Relaxed crystal structures

LaN (Fm-3m), relaxed in r2SCANh:
{"group": "Fm-3m", "cell": {"a": 5.3}, "sites": [["La", "4a", 0, 0, 0], ["N", "4b", 0.5, 0.5, 0.5]]}

LaThN2Cl (P3m1), relaxed in r2SCANh:
{"group": "P3m1", "cell": {"a": 4.051, "c": 7.352}, "sites": [["Cl", "1a", 0, 0, 0], ["La", "1b", "1/3", "2/3", 0.3053], ["N", "1b", "1/3", "2/3", 0.6478], ["Th", "1c", "2/3", "1/3", 0.6916], ["N", "1c", "2/3", "1/3", 0.3867]]}

LaZrN2Cl (P3m1), relaxed in r2SCANh:
{"group": "P3m1", "cell": {"a": 3.821, "c": 7.421}, "sites": [["Cl", "1a", 0, 0, 0], ["La", "1b", "1/3", "2/3", 0.2864], ["N", "1b", "1/3", "2/3", 0.6481], ["Zr", "1c", "2/3", "1/3", 0.6541], ["N", "1c", "2/3", "1/3", 0.3866]]}

La2ThN3Cl (R3m), relaxed in r2SCANh:
{"group": "R3m", "cell": {"a": 4.011, "c": 30.643}, "sites": [["Cl", "3a", 0, 0, 0], ["La", "3a", 0, 0, 0.4097], ["La", "3a", 0, 0, 0.5963], ["Th", "3a", 0, 0, 0.8365], ["N", "3a", 0, 0, 0.7617], ["N", "3a", 0, 0, 0.4934], ["N", "3a", 0, 0, 0.2382]]}

La3W2N7 (Fmm2), relaxed in r2SCANh:
{"group": "Fmm2", "cell": {"a": 5.679, "b": 20.439, "c": 5.745}, "sites": [["La", "4a", 0, 0, 0.52], ["La", "8c", 0, 0.3145, 0.0018], ["W", "8c", 0, 0.0977, 0.0146], ["N", "4a", 0, 0, -0.0476], ["N", "8c", 0, 0.1955, -0.0423], ["N", "16e", 0.2494, 0.0966, 0.2209]]}

LaThN2I (Cmcm), relaxed in r2SCAN:
{"group": "Cmcm", "cell": {"a": 5.964, "b": 13.915, "c": 5.941}, "sites": [["Th", "4c", 0, 0.0733, 0.25], ["La", "4c", 0, 0.42, 0.25], ["I", "4c", 0, 0.7486, 0.25], ["N", "8e", 0.2396, 0, 0]]}

La3Ti2N5Cl2 (I4/mmm), relaxed in r2SCAN:
{"group": "I4/mmm", "cell": {"a": 4.011, "c": 24.057}, "sites": [["La", "2b", 0, 0, 0.5], ["La", "4e", 0, 0, 0.3483], ["Ti", "4e", 0, 0, 0.0779], ["N", "2a", 0, 0, 0], ["N", "8g", 0, 0.5, 0.0928], ["Cl", "4e", 0, 0, 0.2084]]}

La3Ti2N5I2 (I4/mmm), relaxed in r2SCAN:
{"group": "I4/mmm", "cell": {"a": 4.036, "c": 29.198}, "sites": [["La", "2b", 0, 0, 0.5], ["La", "4e", 0, 0, 0.3758], ["Ti", "4e", 0, 0, 0.064], ["N", "2a", 0, 0, 0], ["N", "8g", 0, 0.5, 0.076], ["I", "4e", 0, 0, 0.1904]]}

La2TiTaN5 (P4mm), relaxed in r2SCAN:
{"group": "P4mm", "cell": {"a": 4.009, "c": 7.924}, "sites": [["La", "1a", 0, 0, 0.013], ["La", "1a", 0, 0, 0.4696], ["Ti", "1b", 0.5, 0.5, 0.2087], ["Ta", "1b", 0.5, 0.5, 0.7265], ["N", "1b", 0.5, 0.5, -0.0323], ["N", "2c", 0.5, 0, 0.2417], ["N", "2c", 0.5, 0, 0.6659]]}

La3Ti2N5I2 (I4/mmm), relaxed in r2SCANh:
{"group": "I4/mmm", "cell": {"a": 4.03, "c": 29.178}, "sites": [["La", "2b", 0, 0, 0.5], ["La", "4e", 0, 0, 0.3761], ["Ti", "4e", 0, 0, 0.0638], ["N", "2a", 0, 0, 0], ["N", "8g", 0, 0.5, 0.0758], ["I", "4e", 0, 0, 0.1902]]}

La3Zr2N5I2 (I4/mmm), relaxed in r2SCAN:
{"group": "I4/mmm", "cell": {"a": 4.212, "c": 29.215}, "sites": [["La", "2b", 0, 0, 0.5], ["La", "4e", 0, 0, 0.3707], ["Zr", "4e", 0, 0, 0.0697], ["N", "2a", 0, 0, 0], ["N", "8g", 0, 0.5, 0.0839], ["I", "4e", 0, 0, 0.1928]]}

La2ZnN2I2 (I-4m2), relaxed in r2SCANh:
{"group": "I-4m2", "cell": {"a": 4.108, "c": 20.728}, "sites": [["Zn", "2a", 0, 0, 0], ["La", "4e", 0, 0, 0.4239], ["I", "4e", 0, 0, 0.1681], ["N", "4f", 0, 0.5, 0.0107]]}

La3Ti2N5I2 (Cmmm), relaxed in r2SCANh:
{"group": "Cmmm", "cell": {"a": 4.03, "b": 30.334, "c": 4.027}, "sites": [["La", "2c", 0.5, 0, 0.5], ["La", "4j", 0, 0.3808, 0.5], ["Ti", "4i", 0, 0.0614, 0], ["N", "2a", 0, 0, 0], ["N", "4j", 0, 0.0729, 0.5], ["N", "4i", 0, 0.4271, 0], ["I", "4i", 0, 0.183, 0]]}

La3Ti2N5I2 (P4mm), relaxed in r2SCANh:
{"group": "P4mm", "cell": {"a": 4.072, "c": 14.236}, "sites": [["La", "1a", 0, 0, 0], ["La", "1a", 0, 0, 0.2437], ["La", "1a", 0, 0, 0.7413], ["Ti", "1b", 0.5, 0.5, 0.1221], ["Ti", "1b", 0.5, 0.5, 0.8461], ["N", "2c", 0.5, 0, 0.0917], ["N", "2c", 0.5, 0, 0.8416], ["N", "1b", 0.5, 0.5, 0.2471], ["I", "1a", 0, 0, 0.465], ["I", "1b", 0.5, 0.5, 0.6347]]}
